Relaxed structures from a DFT study of an O vacancy holding one H in amorphous InGaZnO4 (cooled at 270 K/ps)

They can include metastable forms and reference structures, such as a clean host or a free molecule. Learned potentials proposed many of the starting structures, and made any amorphous part.

A periodic cell (24 Ga, 1 H, 24 In, 95 O and 24 Zn atoms, charge -1), relaxed in r2SCAN:
168
Lattice="12.9055 0 0 0 12.9055 0 0 0 12.9055" pbc="T T T"
Zn 11.897 1.93 0.019
Zn 11.047 11.171 0.033
O 6.13 9.667 0.08
O 0.684 0.977 0.292
In 10.274 7.718 0.256
Ga 4.097 2.856 0.397
O 3.023 9.947 0.662
Zn 1.439 11.366 0.667
In 3.778 6.346 0.824
In 0.526 7.037 0.762
O 12.633 10.633 0.88
O 1.095 5.016 1.039
O 10.612 5.697 0.971
O 5.528 12.45 0.953
O 9.267 11.288 1.143
O 8.11 3.896 1.187
O 8.527 8.588 1.208
In 9.639 0.468 1.614
O 10.724 2.426 1.679
O 5.523 2.688 1.652
O 11.784 7.939 1.817
Ga 1.45 1.251 1.937
O 3.006 2.351 1.948
Zn 9.869 4.153 1.853
In 6.567 8.63 1.92
O 4.651 7.852 2.118
O 1.978 7.624 2.24
Ga 3.171 9.043 2.241
O 1.988 12.438 2.227
Ga 6.895 3.601 2.436
Zn 12.227 9.754 2.508
O 3.8 5.213 2.591
Zn 6.445 12.015 2.632
Zn 9.025 10.037 2.683
In 1.934 4.212 2.767
O 0.59 2.56 2.925
O 8.05 0.22 2.958
Zn 10.781 6.617 2.971
O 11.216 0.183 3.092
O 7.068 10.24 3.218
In 4.641 1.801 3.302
O 6.575 5.12 3.442
O 9.576 5.056 3.628
In 11.601 2.192 3.681
O 3.599 9.937 3.735
O 0.689 9.509 3.817
O 10.651 10.216 3.786
O 4.884 12.721 3.823
In 4.834 6.479 3.881
O 6.672 7.58 3.922
O 9.299 7.672 3.873
O 6.856 2.506 4.009
In 2.85 11.839 3.979
Ga 8.085 6.223 4.053
In 1.161 7.447 4.158
Ga 8.139 1.158 4.52
O 1.648 5.415 4.464
O 12.041 7.062 4.503
Ga 11.059 11.908 4.462
O 9.643 2.258 4.644
O 2.266 0.722 4.867
O 4.207 3.039 4.893
H 4.193 7.969 5.093
O 11.762 4.153 5.33
In 6.726 9.154 5.284
O 12.734 11.8 5.28
In 6.107 3.97 5.435
In 10.364 8.615 5.377
Ga 0.607 10.066 5.571
O 12.547 1.778 5.664
In 9.617 4.101 5.665
Zn 2.97 4.677 5.696
Zn 5.427 12.261 5.66
O 9.871 12.68 5.652
O 7.882 5.332 5.764
O 4.713 5.566 5.805
Ga 3.523 9.448 5.776
Ga 0.781 0.322 5.91
O 7.168 0.278 5.879
Ga 11.972 5.912 5.905
O 8.585 9.764 5.908
O 5.199 10.389 5.944
O 2.294 10.907 5.899
O 1.804 8.344 5.96
Zn 3.225 1.863 6.132
O 12.01 9.337 6.454
Zn 10.718 1.322 6.605
Ga 0.208 3.429 6.596
O 10.376 6.546 6.627
O 2.07 3.325 6.696
In 8.56 11.611 6.868
O 4.607 0.568 7.118
O 6.618 2.928 7.106
O 0.307 5.355 7.14
O 6.476 7.802 7.064
O 9.906 2.923 7.364
Zn 8.002 6.426 7.373
O 1.68 0.57 7.565
Ga 6.447 1.17 7.662
O 11.895 0.345 7.824
In 4.696 6.814 7.789
Zn 1.829 7.842 7.777
O 3.651 8.782 7.78
Zn 11.425 9.776 8.221
O 7.43 12.62 8.34
Ga 3.309 0.083 8.38
O 12.675 2.965 8.423
O 9.774 10.87 8.365
Zn 10.533 6.771 8.548
O 8.705 7.831 8.581
Ga 0.339 1.243 8.709
O 8.045 5.08 8.811
Ga 7.036 8.555 8.856
O 6.156 10.274 8.894
Zn 6.667 3.722 8.962
Zn 3.248 4.99 8.956
Ga 0.305 5.438 9.013
O 3.092 11.286 9.023
Ga 4.328 9.901 9.106
O 0.86 7.2 9.165
In 10.621 3.185 9.285
O 6.265 1.818 9.438
O 11.198 8.308 9.438
In 10.83 12.32 9.354
O 11.414 5.241 9.515
O 12.34 10.939 9.508
O 5.697 7.504 9.647
O 3.271 1.184 9.817
O 4.707 4.037 9.787
Ga 7.001 11.701 9.873
O 10.2 1.252 9.975
O 1.664 4.642 9.959
O 0.644 0.476 10.342
Ga 4.679 2.214 10.293
In 1.304 11.282 10.256
Zn 9.507 8.517 10.379
Zn 12.765 8.234 10.543
Ga 8.413 5.34 10.593
O 7.546 8.976 10.824
O 4.298 9.486 10.96
O 8.476 11.724 10.983
O 9.571 3.856 11.078
O 1.174 9.468 11.123
O 5.759 12.237 11.154
O 6.983 4.431 11.273
Zn 5.248 5.209 11.356
O 9.429 6.654 11.357
Ga 5.844 8.345 11.421
Zn 9.251 0.576 11.469
Ga 1.862 0.917 11.676
In 11.144 5.143 11.828
O 12.447 3.517 11.888
Zn 2.703 8.705 11.857
In 1.57 4.279 12.014
O 12.175 7.013 12.002
O 10.21 9.515 12.028
O 2.511 12.077 11.977
O 5.215 1.999 12.054
O 2.639 2.485 12.067
Zn 7.946 3.163 12.337
O 5.383 6.87 12.391
O 2.272 6.976 12.44
Ga 6.272 0.566 12.514
In 8.222 10.22 12.503
In 4.498 11.115 12.517
O 3.848 4.57 12.64
O 10.77 0.258 12.699
O 7.964 1.247 12.745

A periodic cell (24 Ga, 1 H, 24 In, 95 O and 24 Zn atoms, charge -1), relaxed in HSE06:
168
Lattice="12.9055 0 0 0 12.9055 0 0 0 12.9055" pbc="T T T"
Zn 11.877 1.909 0.01
O 6.111 9.658 0.099
Zn 11.028 11.144 0.069
O 0.67 0.966 0.289
In 10.253 7.678 0.275
Ga 4.098 2.852 0.405
O 3.029 9.97 0.695
Zn 1.425 11.355 0.688
In 3.78 6.343 0.819
In 0.526 7.026 0.775
O 10.586 5.666 0.937
O 12.616 10.625 0.916
O 5.548 12.444 0.924
O 1.098 5.012 1.013
O 9.231 11.277 1.137
O 8.092 3.823 1.194
O 8.503 8.56 1.23
In 9.591 0.457 1.563
O 10.692 2.399 1.657
O 5.492 2.688 1.684
Zn 9.843 4.144 1.844
O 11.765 7.891 1.823
Ga 1.447 1.254 1.928
In 6.55 8.633 1.941
O 2.993 2.359 1.961
O 4.638 7.857 2.124
O 1.986 12.451 2.231
O 1.947 7.634 2.267
Ga 3.154 9.037 2.262
Ga 6.873 3.599 2.445
Zn 12.207 9.709 2.522
O 3.787 5.227 2.583
Zn 6.417 12.019 2.631
In 1.918 4.218 2.738
Zn 8.997 10.039 2.678
O 8.02 0.247 2.926
O 0.554 2.574 2.862
Zn 10.772 6.609 3.02
O 11.152 0.14 3.058
O 7.046 10.241 3.22
In 4.613 1.802 3.32
O 6.571 5.121 3.444
In 11.589 2.115 3.61
O 9.562 5.048 3.616
O 3.54 9.955 3.75
O 0.661 9.488 3.834
O 10.615 10.204 3.791
O 4.841 12.73 3.831
In 4.834 6.477 3.872
O 6.665 7.579 3.936
O 9.287 7.653 3.921
O 6.845 2.52 4.022
In 2.786 11.854 4.011
Ga 8.076 6.212 4.067
In 1.143 7.433 4.18
O 1.639 5.398 4.427
Ga 8.115 1.165 4.494
O 12.032 7.065 4.532
Ga 11.045 11.889 4.451
O 9.645 2.235 4.619
O 2.152 0.7 4.891
O 4.196 2.998 4.929
H 4.188 7.952 5.071
In 6.72 9.14 5.309
O 12.721 11.803 5.251
In 6.091 3.959 5.445
O 11.698 4.241 5.418
In 10.329 8.642 5.396
O 12.526 1.856 5.578
In 9.596 4.054 5.642
Ga 0.585 10.069 5.571
Zn 2.967 4.673 5.657
Zn 5.438 12.25 5.655
O 9.922 12.674 5.686
O 7.901 5.307 5.767
O 4.717 5.549 5.78
Ga 3.5 9.455 5.764
O 7.199 0.259 5.861
O 8.56 9.784 5.942
O 5.189 10.37 5.924
O 2.264 10.892 5.918
Ga 0.667 0.341 6.002
Ga 11.91 5.988 5.981
O 1.812 8.324 5.957
Zn 3.119 1.848 6.126
O 11.995 9.337 6.438
Zn 10.754 1.356 6.551
Ga 0.177 3.503 6.565
O 2.024 3.373 6.675
O 10.345 6.672 6.688
In 8.588 11.632 6.886
O 4.663 0.548 7.121
O 6.649 2.916 7.09
O 6.491 7.778 7.081
O 0.302 5.434 7.155
O 9.917 2.906 7.367
Zn 8.051 6.441 7.37
O 1.82 0.671 7.545
O 12.153 0.429 7.668
Ga 6.459 1.164 7.655
In 4.699 6.823 7.774
Zn 1.838 7.832 7.778
O 3.653 8.778 7.779
Zn 11.433 9.753 8.218
O 9.886 10.989 8.345
O 7.411 12.596 8.334
Ga 3.397 0.087 8.397
O 12.699 3.016 8.411
Zn 10.536 6.802 8.62
O 8.701 7.859 8.624
Ga 0.52 1.365 8.699
O 8.038 5.101 8.815
Zn 6.678 3.727 8.933
Ga 7.025 8.531 8.893
O 6.163 10.248 8.911
Zn 3.264 4.99 8.979
Ga 0.319 5.46 9.024
O 3.154 11.293 9.027
Ga 4.345 9.863 9.118
O 0.878 7.217 9.192
In 11.092 12.39 9.192
In 10.652 3.179 9.272
O 12.528 10.968 9.301
O 6.295 1.828 9.428
O 11.429 5.246 9.516
O 11.205 8.351 9.488
O 5.637 7.54 9.649
O 3.313 1.205 9.814
O 4.732 4.038 9.792
O 10.317 1.204 9.915
Ga 6.967 11.693 9.87
O 1.668 4.654 9.978
In 1.387 11.28 10.234
O 0.685 0.501 10.3
Ga 4.723 2.219 10.299
Zn 9.498 8.514 10.42
Ga 8.434 5.314 10.589
Zn 12.783 8.231 10.58
O 7.521 8.924 10.866
O 9.598 3.831 11.04
O 4.28 9.493 10.982
O 8.396 11.671 11.012
O 5.709 12.247 11.129
O 1.135 9.523 11.179
O 7.012 4.432 11.294
O 9.451 6.626 11.348
Zn 9.296 0.47 11.37
Zn 5.271 5.186 11.383
Ga 5.813 8.338 11.444
Ga 1.85 0.904 11.697
In 11.153 5.133 11.822
O 12.444 3.506 11.885
Zn 2.67 8.754 11.902
In 1.56 4.24 12.014
O 12.183 6.993 12.022
O 2.504 12.074 11.978
O 5.235 2.009 12.066
O 2.634 2.463 12.095
O 10.186 9.48 12.074
Zn 7.951 3.127 12.327
O 5.38 6.856 12.404
Ga 6.286 0.549 12.476
O 2.279 7.02 12.483
In 8.196 10.184 12.52
In 4.499 11.116 12.528
O 7.992 1.206 12.648
O 3.839 4.56 12.644
O 10.753 0.229 12.682

A periodic cell (24 Ga, 24 In, 96 O and 24 Zn atoms), relaxed in r2SCAN:
168
Lattice="12.9055 0 0 0 12.9055 0 0 0 12.9055" pbc="T T T"
Zn 11.814 1.96 0.105
O 6.107 9.654 0.106
Zn 11.028 11.178 0.101
In 10.265 7.718 0.281
Ga 4.047 2.833 0.38
O 0.557 0.942 0.461
In 3.728 6.29 0.749
O 3.046 9.933 0.739
Zn 1.439 11.273 0.73
In 0.488 6.985 0.813
O 12.608 10.614 0.947
O 10.614 5.706 0.972
O 5.525 12.459 0.959
O 1.114 4.98 1.09
O 8.097 3.901 1.151
O 8.504 8.569 1.24
O 9.235 11.28 1.191
In 9.599 0.482 1.634
O 5.503 2.652 1.613
O 10.678 2.458 1.732
Zn 9.836 4.193 1.856
O 11.761 7.925 1.873
In 6.541 8.615 1.933
O 2.988 2.288 1.971
Ga 1.427 1.194 2.062
O 4.631 7.774 2.11
O 1.934 7.61 2.286
Ga 3.17 8.981 2.296
O 1.963 12.368 2.305
Ga 6.896 3.542 2.393
O 3.798 5.12 2.482
Zn 12.23 9.72 2.567
Zn 6.455 12.008 2.625
Zn 9.035 9.988 2.704
In 1.95 4.161 2.839
O 8.037 0.209 2.987
O 0.597 2.528 3.033
Zn 10.778 6.638 3.034
O 11.182 0.225 3.093
O 7.054 10.226 3.231
In 4.65 1.767 3.29
O 6.629 5.088 3.395
O 9.587 5.097 3.643
In 11.571 2.231 3.715
In 4.891 6.31 3.728
O 10.657 10.226 3.829
O 4.884 12.673 3.822
O 6.608 7.57 3.938
O 9.267 7.715 3.923
O 0.679 9.483 3.919
O 3.598 9.803 3.854
O 6.843 2.488 3.988
In 2.889 11.77 4.018
Ga 8.084 6.239 4.066
In 1.191 7.433 4.226
Ga 10.985 11.955 4.445
Ga 8.132 1.154 4.543
O 1.668 5.378 4.512
O 12.053 7.085 4.579
O 9.617 2.277 4.653
O 4.215 3.078 4.827
O 2.327 0.686 4.912
In 6.768 9.209 5.237
O 12.677 11.91 5.249
In 6.085 3.978 5.406
O 11.719 4.161 5.381
In 10.368 8.63 5.434
Ga 0.46 10.22 5.567
O 12.575 1.829 5.714
In 9.579 4.088 5.693
O 4.798 5.713 5.726
Zn 5.428 12.259 5.673
O 9.839 12.727 5.664
O 7.874 5.348 5.766
O 2.408 7.968 5.843
O 7.159 0.277 5.895
Ga 0.798 0.372 5.912
O 8.609 9.816 5.902
Zn 2.847 5.054 6.01
Ga 11.927 5.91 5.957
Ga 3.463 9.529 5.956
O 5.165 10.364 5.951
O 2.171 10.87 5.976
Zn 3.258 1.967 6.08
O 12.053 9.336 6.509
Zn 10.718 1.336 6.655
Ga 0.207 3.438 6.677
O 10.358 6.62 6.683
O 2.139 3.353 6.892
In 8.582 11.629 6.91
O 6.586 7.894 7.016
O 4.631 0.582 7.075
O 6.615 2.944 7.069
O 0.274 5.337 7.182
Zn 8.121 6.486 7.348
O 9.878 2.923 7.398
O 1.614 0.507 7.591
Ga 6.464 1.183 7.645
In 4.864 6.918 7.684
Zn 2.002 7.554 7.737
O 3.121 5.869 7.819
O 3.704 8.836 7.846
O 11.845 0.326 7.863
Ga 3.303 0.205 8.345
Zn 11.467 9.782 8.286
O 9.786 10.854 8.393
O 7.438 12.632 8.355
O 12.653 2.925 8.463
Zn 10.558 6.811 8.622
O 8.732 7.885 8.61
Ga 0.303 1.203 8.747
Zn 2.917 4.064 8.76
O 8.058 5.141 8.787
Zn 6.712 3.762 8.898
Ga 7.069 8.595 8.881
O 6.173 10.297 8.922
Ga 0.306 5.529 9.073
O 0.771 7.301 9.09
Ga 4.341 9.987 9.146
O 3.173 11.434 9.099
In 10.615 3.19 9.317
O 6.368 1.849 9.428
In 10.8 12.311 9.412
O 3.279 1.626 9.459
O 11.405 5.258 9.541
O 11.194 8.349 9.52
O 12.357 10.975 9.548
O 4.701 4.088 9.622
O 5.714 7.467 9.573
Ga 6.994 11.736 9.894
O 10.208 1.257 10.026
O 1.548 4.598 10.023
Ga 4.777 2.281 10.23
In 1.337 11.303 10.26
O 0.703 0.479 10.382
Zn 9.5 8.538 10.428
Ga 8.373 5.373 10.585
Zn 12.794 8.265 10.583
O 7.507 8.96 10.848
O 4.293 9.494 10.976
O 8.455 11.728 11.017
O 9.524 3.88 11.068
O 6.919 4.46 11.222
Zn 5.146 5.226 11.203
O 1.183 9.518 11.18
O 5.72 12.255 11.153
O 9.399 6.667 11.374
Ga 5.815 8.338 11.414
Zn 9.221 0.596 11.496
In 11.108 5.158 11.829
Ga 1.686 0.871 11.894
O 12.372 3.498 11.947
Zn 2.698 8.709 11.889
O 5.162 2 12.007
In 1.503 4.217 12.049
O 12.163 7.026 12.028
O 2.555 2.407 12.121
O 10.181 9.528 12.079
O 2.484 12.081 12.058
Zn 7.901 3.196 12.291
O 5.296 6.851 12.308
Ga 6.237 0.59 12.511
O 3.794 4.522 12.547
O 2.208 7.002 12.463
In 8.197 10.223 12.537
In 4.489 11.118 12.552
O 10.727 0.259 12.739
O 7.921 1.279 12.744

A periodic cell (24 Ga, 1 H, 24 In, 95 O and 24 Zn atoms, charge +1), relaxed in r2SCAN:
168
Lattice="12.9055 0 0 0 12.9055 0 0 0 12.9055" pbc="T T T"
Zn 11.774 1.924 0.038
Zn 11.007 11.13 0.009
O 6.084 9.624 0.106
In 10.252 7.697 0.296
O 0.527 0.91 0.449
Ga 4.081 2.815 0.388
O 2.906 9.894 0.512
In 3.718 6.237 0.722
O 12.603 10.516 0.838
Zn 1.36 11.366 0.756
In 0.442 6.93 0.9
O 5.479 12.434 0.941
O 10.713 5.682 0.962
O 1.219 4.985 1.113
O 8.041 4.01 1.185
O 9.247 11.257 1.161
O 8.505 8.547 1.285
In 9.561 0.461 1.556
O 10.625 2.448 1.634
O 5.532 2.662 1.617
Zn 9.826 4.222 1.808
O 11.715 7.939 1.9
In 6.536 8.599 1.932
Ga 1.43 1.26 2.021
O 3.006 2.313 1.983
Ga 3.136 8.914 2.018
O 4.612 7.754 2.091
O 1.867 7.663 2.346
O 1.924 12.422 2.295
Ga 6.895 3.566 2.452
O 3.846 5.116 2.476
Zn 12.25 9.717 2.545
Zn 6.415 11.996 2.618
Zn 9.039 10.007 2.702
In 1.999 4.196 2.905
O 8.028 0.16 2.959
O 11.184 0.218 3.005
O 0.599 2.578 3.015
Zn 10.793 6.719 3.128
O 3.781 10.169 3.203
O 7.041 10.214 3.24
In 4.684 1.769 3.288
O 6.611 5.063 3.537
In 11.552 2.234 3.6
O 9.567 5.177 3.596
In 4.85 6.308 3.786
O 10.677 10.243 3.839
O 4.859 12.688 3.837
O 6.59 7.561 3.932
O 0.739 9.634 3.897
H 4.456 9.974 3.888
O 6.845 2.461 4.005
In 2.818 11.848 4.033
Ga 8.072 6.277 4.144
O 9.271 7.749 4.062
In 1.43 7.628 4.4
Ga 10.973 11.996 4.392
Ga 8.146 1.115 4.51
O 9.597 2.297 4.474
O 1.784 5.514 4.537
O 12.208 7.216 4.594
O 4.234 3.095 4.796
O 2.3 0.737 4.929
O 11.738 4.205 5.202
In 6.813 9.191 5.255
O 12.65 11.989 5.262
In 6.09 3.97 5.441
In 9.616 4.068 5.541
In 10.398 8.692 5.522
O 4.971 10.25 5.59
Ga 0.409 10.304 5.56
O 9.835 12.792 5.615
O 12.547 1.853 5.672
Zn 5.412 12.204 5.663
O 4.754 5.686 5.802
O 7.151 0.249 5.877
Ga 0.786 0.432 5.935
O 7.957 5.382 5.858
Ga 12.019 5.927 5.85
O 2.198 10.803 5.908
Ga 3.331 9.308 6.042
O 8.62 9.865 5.958
Zn 3.309 1.993 6.059
Zn 2.747 5.142 6.156
Ga 0.224 3.433 6.54
O 12.069 9.446 6.598
Zn 10.766 1.306 6.661
O 10.525 6.668 6.74
O 2.184 3.36 6.875
In 8.609 11.695 6.922
O 4.639 0.565 7.046
O 6.45 8.01 6.99
O 6.62 2.944 7.101
O 0.31 5.253 7.074
O 9.902 2.91 7.247
Zn 8.506 6.329 7.487
O 1.625 0.563 7.591
Ga 6.455 1.169 7.637
In 4.848 6.889 7.65
O 11.913 0.403 7.926
O 3.515 8.792 7.906
O 3.031 6 7.95
Ga 3.314 0.258 8.33
O 7.357 12.583 8.338
O 12.717 3.059 8.394
Zn 11.441 9.923 8.386
O 9.858 11.053 8.412
Zn 11.19 6.857 8.569
O 8.653 7.857 8.596
Zn 2.029 7.597 8.672
Ga 0.36 1.352 8.754
Zn 2.98 3.993 8.751
Ga 6.997 8.569 8.795
Zn 6.757 3.744 8.933
O 8.377 4.874 8.889
O 6.086 10.281 8.863
Ga 0.23 4.985 9.013
O 0.356 6.887 9.082
Ga 4.27 10.003 9.143
O 3.162 11.484 9.056
In 10.159 3.318 9.241
O 3.315 1.718 9.401
O 6.401 1.821 9.435
O 5.683 7.404 9.545
O 11.16 8.449 9.549
In 10.873 12.463 9.517
O 4.769 4.101 9.569
O 11.327 5.103 9.573
O 9.984 1.346 9.925
O 12.263 10.99 9.871
Ga 6.911 11.702 9.882
O 1.642 4.485 10.052
Ga 4.822 2.291 10.232
O 1.536 9.136 10.234
In 1.339 11.255 10.189
O 0.703 0.518 10.334
Zn 9.429 8.424 10.379
Zn 12.761 8.129 10.592
Ga 8.403 5.34 10.71
O 7.458 8.968 10.803
O 4.301 9.487 10.947
Zn 5.134 5.254 11.144
O 8.326 11.742 11.053
O 5.623 12.264 11.123
O 6.895 4.451 11.203
O 9.499 3.848 11.268
Zn 9.118 0.612 11.445
O 9.396 6.667 11.426
Ga 5.802 8.322 11.382
Zn 2.634 8.696 11.749
In 11.16 5.112 11.838
Ga 1.644 0.837 11.872
O 5.22 2.026 12.004
O 12.445 3.478 11.984
O 2.368 12 11.973
In 1.552 4.139 12.085
O 12.17 7.041 12.071
O 10.13 9.478 12.056
O 2.597 2.312 12.159
O 5.252 6.843 12.273
Zn 7.83 3.193 12.375
Ga 6.221 0.552 12.498
O 3.79 4.487 12.505
O 2.173 7.075 12.534
In 8.179 10.187 12.518
In 4.468 11.083 12.527
O 10.695 0.226 12.61
O 7.896 1.261 12.795

A periodic cell (24 Ga, 1 H, 24 In, 95 O and 24 Zn atoms, charge +1), relaxed in HSE06:
168
Lattice="12.9055 0 0 0 12.9055 0 0 0 12.9055" pbc="T T T"
Zn 11.777 1.909 0.04
Zn 10.995 11.11 0.026
O 6.094 9.607 0.103
In 10.241 7.669 0.303
O 0.541 0.901 0.426
Ga 4.079 2.813 0.407
O 2.929 9.92 0.527
In 3.737 6.246 0.721
O 12.603 10.513 0.845
Zn 1.347 11.396 0.755
O 10.677 5.668 0.932
In 0.456 6.944 0.896
O 5.498 12.413 0.921
O 1.2 4.997 1.098
O 9.22 11.253 1.145
O 8.026 3.98 1.189
O 8.503 8.53 1.3
In 9.553 0.451 1.542
O 10.613 2.436 1.635
O 5.512 2.665 1.653
Zn 9.809 4.219 1.807
O 11.712 7.908 1.893
In 6.541 8.604 1.934
Ga 1.432 1.28 1.996
O 2.999 2.338 2.007
Ga 3.14 8.922 2.024
O 4.621 7.769 2.093
O 1.919 12.448 2.295
O 1.86 7.687 2.352
Ga 6.888 3.562 2.465
O 3.823 5.152 2.483
Zn 12.244 9.692 2.542
Zn 6.417 12.009 2.613
Zn 9.028 10.016 2.687
O 8.03 0.181 2.949
In 1.971 4.222 2.88
O 11.163 0.204 2.999
O 0.576 2.597 2.968
Zn 10.801 6.723 3.162
O 3.735 10.168 3.242
O 7.029 10.213 3.237
In 4.664 1.79 3.316
O 6.61 5.06 3.548
In 11.553 2.203 3.571
O 9.564 5.174 3.594
In 4.872 6.311 3.776
O 10.657 10.246 3.838
O 4.844 12.709 3.833
O 6.603 7.56 3.929
O 0.713 9.617 3.907
H 4.432 9.997 3.906
O 6.865 2.476 4.021
In 2.802 11.876 4.027
O 9.28 7.733 4.102
Ga 8.079 6.269 4.158
In 1.429 7.626 4.396
Ga 10.966 11.992 4.391
Ga 8.153 1.121 4.506
O 9.624 2.287 4.488
O 1.771 5.507 4.522
O 12.221 7.212 4.606
O 4.259 3.074 4.847
O 2.273 0.74 4.933
O 11.728 4.237 5.236
In 6.806 9.195 5.245
O 12.644 11.998 5.253
In 6.1 3.966 5.455
In 9.63 4.059 5.535
In 10.376 8.716 5.532
O 12.57 1.891 5.638
Ga 0.393 10.31 5.551
O 4.967 10.25 5.577
O 9.841 12.793 5.617
Zn 5.414 12.216 5.655
O 4.768 5.695 5.787
O 7.161 0.252 5.87
O 7.978 5.363 5.86
Ga 12.012 5.951 5.876
O 2.181 10.811 5.888
Ga 0.76 0.441 5.957
Ga 3.316 9.327 6.023
O 8.599 9.882 5.964
Zn 3.271 1.985 6.082
Zn 2.772 5.137 6.12
Ga 0.228 3.465 6.535
Zn 10.788 1.332 6.624
O 12.043 9.464 6.584
O 10.53 6.7 6.761
O 2.191 3.394 6.892
In 8.61 11.711 6.918
O 6.438 8.032 6.975
O 4.648 0.555 7.062
O 6.612 2.943 7.115
O 0.309 5.277 7.087
O 9.917 2.917 7.252
Zn 8.537 6.307 7.499
O 1.692 0.614 7.567
Ga 6.448 1.167 7.639
In 4.838 6.931 7.612
O 12.013 0.449 7.851
O 3.044 6.025 7.93
O 3.503 8.797 7.885
Ga 3.344 0.216 8.347
O 7.337 12.568 8.326
O 12.746 3.076 8.387
Zn 11.422 9.923 8.387
O 9.901 11.132 8.38
Zn 11.21 6.86 8.585
O 8.636 7.854 8.592
Ga 0.442 1.393 8.738
Zn 2.02 7.604 8.669
Zn 2.988 4.117 8.757
Ga 6.987 8.562 8.79
O 8.382 4.856 8.893
O 6.078 10.27 8.874
Zn 6.75 3.723 8.958
Ga 0.225 4.983 9.019
O 3.146 11.435 9.031
O 0.354 6.884 9.094
Ga 4.269 9.973 9.146
In 10.161 3.311 9.241
O 6.381 1.802 9.438
In 10.98 12.517 9.434
O 3.304 1.576 9.519
O 5.651 7.423 9.515
O 4.746 4.055 9.594
O 11.327 5.089 9.579
O 11.153 8.459 9.558
O 12.3 11.012 9.816
O 10.037 1.334 9.919
Ga 6.89 11.7 9.875
O 1.633 4.5 10.072
Ga 4.804 2.251 10.248
In 1.354 11.244 10.186
O 0.682 0.532 10.317
O 1.533 9.131 10.254
Zn 9.418 8.395 10.383
Zn 12.752 8.123 10.602
Ga 8.418 5.318 10.706
O 7.451 8.935 10.804
O 4.306 9.479 10.953
O 8.285 11.708 11.057
O 5.602 12.261 11.116
O 6.909 4.43 11.185
Zn 5.141 5.204 11.178
O 9.512 3.834 11.258
Zn 9.141 0.543 11.416
O 9.397 6.647 11.423
Ga 5.797 8.303 11.372
Ga 1.655 0.837 11.838
In 11.165 5.102 11.841
Zn 2.631 8.725 11.773
O 5.212 2.02 12.025
O 12.446 3.48 11.995
O 2.35 11.994 11.952
In 1.544 4.126 12.096
O 12.178 7.022 12.082
O 10.116 9.447 12.077
O 2.582 2.313 12.2
O 5.26 6.825 12.264
Zn 7.848 3.174 12.372
Ga 6.222 0.542 12.482
O 3.783 4.484 12.532
In 8.173 10.161 12.51
In 4.49 11.069 12.527
O 10.688 0.21 12.624
O 2.196 7.106 12.574
O 7.901 1.239 12.745
